Relaxed structures: Pm-3m RuAl(110) on P63/m Nb3S4(10-10)

8 cells of RuAl(110) on 3 of Nb3S4(10-10), with [1-1-1] along [0001]; the film is strained by −1.5% and −1.6% in the plane and +1.2% along its normal. The learned potential PET-MAD placed the film on the substrate, for up to three pairs of terminations. DFT then relaxed up to 6 Å on each side of the interface, with the rest of the substrate held and the rest of the film rigid, and the same atoms of each slab alone.

The interface (48 Al, 36 Nb, 48 Ru and 48 S atoms), relaxed in r2SCAN+rVV10:
180
Lattice="-10.1544 0 0 -3.3848 -9.5864 0 0 0 40.96" pbc="T T F"
S -10.999 -7.795 6.575
S -7.615 -7.795 6.575
S -4.23 -7.795 6.575
S -9.307 -4.817 6.852
S -5.922 -4.817 6.852
S -2.537 -4.817 6.852
S -9.307 -1.308 7.069
S -5.922 -1.308 7.069
S -2.537 -1.308 7.069
Nb -10.997 -3.041 7.49
Nb -7.613 -3.041 7.49
Nb -4.228 -3.041 7.49
Nb -12.691 -8.45 8.198
Nb -9.306 -8.45 8.198
Nb -5.922 -8.45 8.198
Nb -11.003 -6.133 8.361
Nb -7.618 -6.133 8.361
Nb -4.234 -6.133 8.361
Nb -9.307 -2.013 9.491
Nb -5.922 -2.013 9.491
Nb -2.538 -2.013 9.491
S -7.617 -0.072 9.743
S -4.233 -0.072 9.743
S -0.848 -0.072 9.743
S -11 -3.818 9.751
S -7.615 -3.818 9.751
S -4.231 -3.818 9.751
S -9.31 -6.791 10.029
S -5.925 -6.791 10.029
S -2.541 -6.791 10.029
Nb -12.693 -8.906 11.576
Nb -9.308 -8.906 11.576
Nb -5.923 -8.906 11.576
S -9.308 -1.763 12.034
S -5.923 -1.763 12.034
S -2.539 -1.763 12.034
S -11.001 -7.823 12.989
S -7.616 -7.823 12.989
S -4.231 -7.823 12.989
Nb -7.616 -0.68 13.447
Nb -4.231 -0.68 13.447
Nb -0.846 -0.68 13.447
S -11.001 -2.865 14.897
S -7.616 -2.865 14.897
S -4.231 -2.865 14.897
S -9.308 0 15.278
S -5.923 0 15.278
S -2.539 0 15.278
S -9.308 -5.895 15.374
S -5.923 -5.895 15.374
S -2.539 -5.895 15.374
Nb -11.001 -7.66 15.605
Nb -7.616 -7.66 15.605
Nb -4.231 -7.66 15.605
Nb -9.305 -3.546 16.548
Nb -2.54 -3.553 16.554
Nb -5.929 -3.54 16.555
Nb -7.626 -1.261 16.808
Nb -4.236 -1.256 16.807
Nb -0.842 -1.266 16.812
Nb -9.313 -6.752 17.695
Nb -5.923 -6.743 17.689
Nb -2.55 -6.742 17.703
S -11.012 -8.502 17.941
S -7.614 -8.501 17.948
S -4.236 -8.505 17.947
S -10.989 -4.804 18.07
S -7.606 -4.793 18.082
S -4.269 -4.775 18.079
S -9.304 -1.964 18.477
S -5.934 -1.927 18.472
S -2.541 -1.948 18.464
Nb -2.555 -4.143 19.866
Nb -9.267 -4.199 19.963
Nb -5.985 -4.031 20.037
S -9.332 -6.736 20.233
S -2.553 -6.693 20.267
S -5.913 -6.561 20.252
S -11.056 -3.235 21.431
S -4.145 -3.095 21.477
Nb -7.683 -5.696 21.626
Nb -4.202 -5.585 21.649
S -7.712 -3.11 21.624
Nb -10.996 -5.727 21.659
Ru -6.825 -4.222 23.646
Ru -8.394 -1.844 23.636
Ru -1.725 -4.205 23.664
Ru -3.407 -1.804 23.662
Al -11.06 -9.02 23.769
Ru -8.505 -8.953 23.82
Al -5.971 -9 23.779
Ru -3.435 -9.01 23.795
Ru -10.084 -6.67 23.788
Ru -5.072 -6.568 23.791
Al -0.822 -1.802 23.757
Al -2.529 -6.627 23.866
Al -9.337 -4.265 23.873
Al -5.891 -1.76 23.876
Al -4.267 -4.137 23.965
Al -7.575 -6.645 24.083
Al -7.627 -2.986 25.849
Ru -11.837 -7.807 25.922
Al -4.215 -7.813 25.92
Al -11.011 -5.397 25.873
Al -5.925 -5.388 25.939
Ru -3.374 -5.399 25.925
Ru -10.164 -3.003 25.884
Al -2.546 -2.985 25.851
Al -9.31 -0.621 25.87
Ru -6.781 -0.599 25.929
Al -4.226 -0.624 25.881
Ru -1.7 -0.615 25.893
Al -9.296 -7.816 25.986
Ru -6.748 -7.839 26.006
Ru -8.466 -5.376 25.981
Ru -5.099 -2.993 25.957
Ru -3.374 -9.009 28.034
Ru -10.164 -6.588 28.037
Ru -5.085 -6.616 28.038
Ru -6.774 -4.191 28.04
Ru -1.698 -4.198 28.011
Ru -8.468 -1.806 28.018
Ru -3.388 -1.822 28.027
Al -0.851 -1.808 28.03
Al -10.995 -8.997 28.058
Ru -8.452 -9.015 28.053
Al -5.902 -9.033 28.07
Al -7.622 -6.6 28.081
Al -2.543 -6.604 28.051
Al -9.323 -4.185 28.06
Al -4.235 -4.22 28.059
Al -5.937 -1.8 28.065
Ru -11.849 -7.803 30.184
Al -9.311 -7.804 30.169
Ru -6.772 -7.803 30.184
Al -4.234 -7.804 30.169
Al -11.004 -5.407 30.169
Ru -8.464 -5.407 30.184
Al -5.927 -5.407 30.169
Ru -3.387 -5.407 30.184
Ru -10.157 -3.01 30.184
Al -7.619 -3.011 30.169
Ru -5.08 -3.01 30.184
Al -2.542 -3.011 30.169
Al -9.311 -0.614 30.169
Ru -6.772 -0.614 30.184
Al -4.234 -0.614 30.169
Ru -1.695 -0.614 30.184
Al -11.004 -9.003 32.307
Ru -8.466 -9.004 32.279
Al -5.927 -9.003 32.307
Ru -3.389 -9.004 32.279
Ru -10.158 -6.607 32.279
Al -7.619 -6.607 32.307
Ru -5.081 -6.607 32.279
Al -2.542 -6.607 32.307
Al -9.312 -4.21 32.307
Ru -6.773 -4.211 32.279
Al -4.234 -4.21 32.307
Ru -1.696 -4.211 32.279
Ru -8.466 -1.814 32.279
Al -5.927 -1.813 32.307
Ru -3.389 -1.814 32.279
Al -0.85 -1.813 32.307
Ru -11.851 -7.807 34.41
Al -9.313 -7.806 34.377
Ru -6.774 -7.807 34.41
Al -4.236 -7.806 34.377
Al -11.006 -5.41 34.377
Ru -8.466 -5.41 34.41
Al -5.929 -5.41 34.377
Ru -3.389 -5.41 34.41
Ru -10.159 -3.014 34.41
Al -7.621 -3.013 34.377
Ru -5.082 -3.014 34.41
Al -2.544 -3.013 34.377
Al -9.314 -0.617 34.377
Ru -6.774 -0.617 34.41
Al -4.236 -0.617 34.377
Ru -1.697 -0.617 34.41

The strained slab of Pm-3m RuAl(110) alone (48 Al and 48 Ru atoms), relaxed in r2SCAN+rVV10:
96
Lattice="-10.1544 0 0 -3.3848 -9.5864 0 0 0 24" pbc="T T F"
Al -11.03 -9.012 6.711
Ru -8.491 -9.012 6.696
Al -5.953 -9.014 6.711
Ru -3.414 -9.012 6.697
Ru -10.183 -6.615 6.696
Al -7.644 -6.615 6.71
Ru -5.106 -6.618 6.696
Al -2.567 -6.615 6.711
Al -9.338 -4.218 6.711
Ru -6.8 -4.218 6.696
Al -4.262 -4.221 6.711
Ru -1.723 -4.218 6.696
Ru -8.492 -1.822 6.697
Al -5.953 -1.822 6.711
Ru -3.415 -1.824 6.697
Al -0.876 -1.822 6.711
Ru -11.877 -7.814 8.824
Al -9.338 -7.814 8.802
Ru -6.8 -7.814 8.823
Al -4.261 -7.814 8.803
Al -11.031 -5.418 8.802
Ru -8.492 -5.418 8.824
Al -5.954 -5.418 8.802
Ru -3.415 -5.418 8.824
Ru -10.185 -3.021 8.824
Al -7.646 -3.021 8.803
Ru -5.107 -3.021 8.823
Al -2.569 -3.021 8.803
Al -9.338 -0.624 8.803
Ru -6.8 -0.624 8.824
Al -4.261 -0.624 8.802
Ru -1.723 -0.624 8.824
Al -11.031 -9.012 10.94
Ru -8.492 -9.012 10.925
Al -5.954 -9.012 10.94
Ru -3.415 -9.012 10.925
Ru -10.184 -6.616 10.925
Al -7.646 -6.616 10.939
Ru -5.107 -6.615 10.925
Al -2.569 -6.616 10.94
Al -9.338 -4.219 10.94
Ru -6.8 -4.219 10.925
Al -4.261 -4.219 10.94
Ru -1.722 -4.219 10.925
Ru -8.492 -1.823 10.925
Al -5.953 -1.823 10.94
Ru -3.415 -1.822 10.925
Al -0.876 -1.823 10.94
Ru -11.876 -7.814 13.068
Al -9.339 -7.814 13.053
Ru -6.799 -7.814 13.068
Al -4.261 -7.814 13.053
Al -11.031 -5.417 13.053
Ru -8.492 -5.417 13.068
Al -5.954 -5.417 13.053
Ru -3.414 -5.417 13.068
Ru -10.184 -3.02 13.068
Al -7.646 -3.021 13.053
Ru -5.107 -3.02 13.068
Al -2.569 -3.021 13.053
Al -9.339 -0.624 13.053
Ru -6.799 -0.624 13.068
Al -4.261 -0.624 13.053
Ru -1.722 -0.624 13.068
Al -11.031 -9.013 15.191
Ru -8.493 -9.014 15.163
Al -5.954 -9.013 15.191
Ru -3.416 -9.014 15.163
Ru -10.185 -6.617 15.163
Al -7.646 -6.617 15.191
Ru -5.108 -6.617 15.163
Al -2.569 -6.617 15.191
Al -9.339 -4.22 15.191
Ru -6.801 -4.221 15.163
Al -4.262 -4.22 15.191
Ru -1.723 -4.221 15.163
Ru -8.493 -1.824 15.163
Al -5.954 -1.824 15.191
Ru -3.416 -1.824 15.163
Al -0.877 -1.824 15.191
Ru -11.878 -7.817 17.294
Al -9.341 -7.816 17.261
Ru -6.801 -7.817 17.294
Al -4.263 -7.816 17.261
Al -11.033 -5.42 17.261
Ru -8.493 -5.42 17.294
Al -5.956 -5.42 17.261
Ru -3.416 -5.42 17.294
Ru -10.186 -3.024 17.294
Al -7.648 -3.023 17.261
Ru -5.109 -3.024 17.294
Al -2.571 -3.023 17.261
Al -9.341 -0.627 17.261
Ru -6.801 -0.627 17.294
Al -4.263 -0.627 17.261
Ru -1.724 -0.627 17.294

The interface (48 Al, 36 Nb, 48 Ru and 48 S atoms), relaxed in r2SCAN+rVV10:
180
Lattice="-10.1544 0 0 -3.3848 -9.5864 0 0 0 40.96" pbc="T T F"
Nb -9.305 -4.181 6.748
Nb -5.92 -4.181 6.748
Nb -2.536 -4.181 6.748
S -9.304 -6.513 6.966
S -5.919 -6.513 6.966
S -2.534 -6.513 6.966
S -11 -2.953 8.023
S -7.615 -2.953 8.023
S -4.231 -2.953 8.023
Nb -10.994 -5.448 8.442
Nb -7.609 -5.448 8.442
Nb -4.225 -5.448 8.442
S -10.999 -7.628 9.905
S -7.614 -7.628 9.905
S -4.229 -7.628 9.905
S -9.308 -4.776 10.305
S -5.923 -4.776 10.305
S -2.538 -4.776 10.305
S -9.307 -1.068 10.416
S -5.923 -1.068 10.416
S -2.538 -1.068 10.416
Nb -10.999 -2.836 10.646
Nb -7.615 -2.836 10.646
Nb -4.23 -2.836 10.646
Nb -12.69 -8.31 11.556
Nb -9.305 -8.31 11.556
Nb -5.921 -8.31 11.556
Nb -11 -6.042 11.814
Nb -7.615 -6.042 11.814
Nb -4.231 -6.042 11.814
Nb -9.308 -1.927 12.747
Nb -5.923 -1.927 12.747
Nb -2.539 -1.927 12.747
S -11 -3.691 12.978
S -7.616 -3.691 12.978
S -4.231 -3.691 12.978
S -7.616 0 13.073
S -4.231 0 13.073
S -0.846 0 13.073
S -9.308 -6.722 13.455
S -5.923 -6.722 13.455
S -2.539 -6.722 13.455
Nb -12.693 -8.906 14.905
Nb -9.308 -8.906 14.905
Nb -5.923 -8.906 14.905
S -9.308 -1.763 15.363
S -5.923 -1.763 15.363
S -2.539 -1.763 15.363
S -11.001 -7.823 16.318
S -7.616 -7.823 16.318
S -4.231 -7.823 16.318
Nb -7.616 -0.68 16.776
Nb -4.231 -0.68 16.776
Nb -0.846 -0.68 16.776
S -11.01 -2.884 18.238
S -7.655 -2.917 18.216
S -4.227 -2.902 18.227
S -12.746 -9.566 18.578
S -9.293 -9.576 18.569
S -5.906 -9.584 18.59
S -5.908 -5.873 18.695
S -9.323 -5.9 18.761
S -2.554 -5.911 18.76
Nb -11.006 -7.68 18.895
Nb -7.583 -7.65 18.925
Nb -4.264 -7.688 18.954
Nb -9.342 -3.56 19.918
Nb -2.513 -3.57 19.873
Nb -5.955 -3.538 19.87
Nb -7.674 -1.187 19.98
Nb -4.191 -1.217 20.02
Nb -0.876 -1.233 20.084
Nb -2.495 -6.774 21.08
Nb -9.219 -6.692 21.11
Nb -6.039 -6.559 21.068
S -10.963 -8.544 21.226
S -7.551 -8.505 21.327
S -7.621 -4.744 21.388
S -4.269 -8.481 21.485
S -11.069 -4.866 21.569
S -4.232 -4.766 21.577
S -5.979 -1.771 21.563
S -9.261 -1.887 21.711
S -2.63 -2.01 21.755
Ru -0.761 -0.889 23.211
Ru -5.812 -8.091 23.375
Ru -10.84 -8.068 23.46
Ru -7.545 -5.609 23.491
Ru -2.368 -5.638 23.563
Ru -3.996 -3.312 23.561
Ru -9.176 -3.205 23.628
Al -3.206 -8.032 23.735
Ru -5.774 -0.939 23.679
Al -8.367 -8.026 23.761
Al -10.012 -5.7 23.822
Al -5.007 -5.689 23.76
Al -6.606 -3.276 23.797
Al -8.281 -0.828 23.791
Al -1.515 -3.267 23.86
Al -3.279 -0.87 23.852
Ru -12.583 -9.258 25.743
Al -4.95 -9.24 25.7
Al -11.714 -6.862 25.723
Al -6.634 -6.867 25.717
Ru -4.101 -6.868 25.726
Al -3.246 -4.459 25.749
Al -10.04 -9.236 25.768
Ru -7.492 -9.233 25.778
Ru -9.167 -6.86 25.816
Ru -10.845 -4.464 25.814
Al -8.312 -4.469 25.777
Ru -5.78 -4.476 25.781
Al -10.01 -2.057 25.752
Ru -7.478 -2.068 25.816
Al -4.918 -2.091 25.775
Ru -2.379 -2.045 25.796
Ru -10.885 -8.059 27.884
Al -8.337 -8.063 27.926
Ru -5.788 -8.054 27.875
Al -3.259 -8.052 27.891
Al -10.013 -5.668 27.932
Ru -7.469 -5.672 27.886
Al -4.93 -5.667 27.899
Ru -2.401 -5.665 27.876
Ru -9.172 -3.262 27.902
Al -6.63 -3.269 27.916
Ru -4.087 -3.265 27.892
Al -1.555 -3.259 27.926
Al -8.335 -0.862 27.907
Ru -5.792 -0.87 27.893
Al -3.256 -0.859 27.913
Ru -0.715 -0.855 27.874
Ru -12.558 -9.255 30.038
Al -10.021 -9.256 30.023
Ru -7.481 -9.255 30.038
Al -4.943 -9.256 30.023
Al -11.713 -6.859 30.023
Ru -9.174 -6.859 30.038
Al -6.636 -6.859 30.023
Ru -4.096 -6.859 30.038
Ru -10.866 -4.462 30.038
Al -8.328 -4.463 30.023
Ru -5.789 -4.462 30.038
Al -3.251 -4.463 30.023
Al -10.021 -2.066 30.023
Ru -7.481 -2.066 30.038
Al -4.943 -2.066 30.023
Ru -2.404 -2.066 30.038
Ru -10.867 -8.059 32.133
Ru -5.79 -8.059 32.133
Ru -7.482 -5.663 32.133
Ru -2.405 -5.663 32.133
Ru -9.175 -3.266 32.133
Ru -4.098 -3.266 32.133
Ru -5.79 -0.87 32.133
Ru -0.713 -0.87 32.133
Al -8.328 -8.059 32.161
Al -3.251 -8.059 32.161
Al -10.021 -5.662 32.161
Al -4.944 -5.662 32.161
Al -6.636 -3.265 32.161
Al -1.559 -3.265 32.161
Al -8.328 -0.869 32.161
Al -3.251 -0.869 32.161
Al -10.023 -9.258 34.231
Al -4.946 -9.258 34.231
Al -11.715 -6.862 34.231
Al -6.638 -6.862 34.231
Al -8.33 -4.465 34.231
Al -3.253 -4.465 34.231
Al -10.023 -2.068 34.231
Al -4.946 -2.068 34.231
Ru -12.56 -9.259 34.264
Ru -7.483 -9.259 34.264
Ru -9.175 -6.862 34.264
Ru -4.098 -6.862 34.264
Ru -10.868 -4.465 34.264
Ru -5.791 -4.465 34.264
Ru -7.483 -2.069 34.264
Ru -2.406 -2.069 34.264
